Relaxed crystal structures

Sr2Ir2CuSi3 (Amm2), relaxed in r2SCAN:
{"group": "Amm2", "cell": {"a": 4.091, "b": 4.495, "c": 17.087}, "sites": [["Sr", "2a", 0, 0, 0], ["Sr", "2b", 0.5, 0, 0.2133], ["Cu", "2a", 0, 0, 0.3511], ["Si", "2b", 0.5, 0, 0.8594], ["Si", "2a", 0, 0, 0.6477], ["Ir", "2a", 0, 0, 0.7859], ["Ir", "2b", 0.5, 0, 0.4296], ["Si", "2b", 0.5, 0, 0.5654]]}
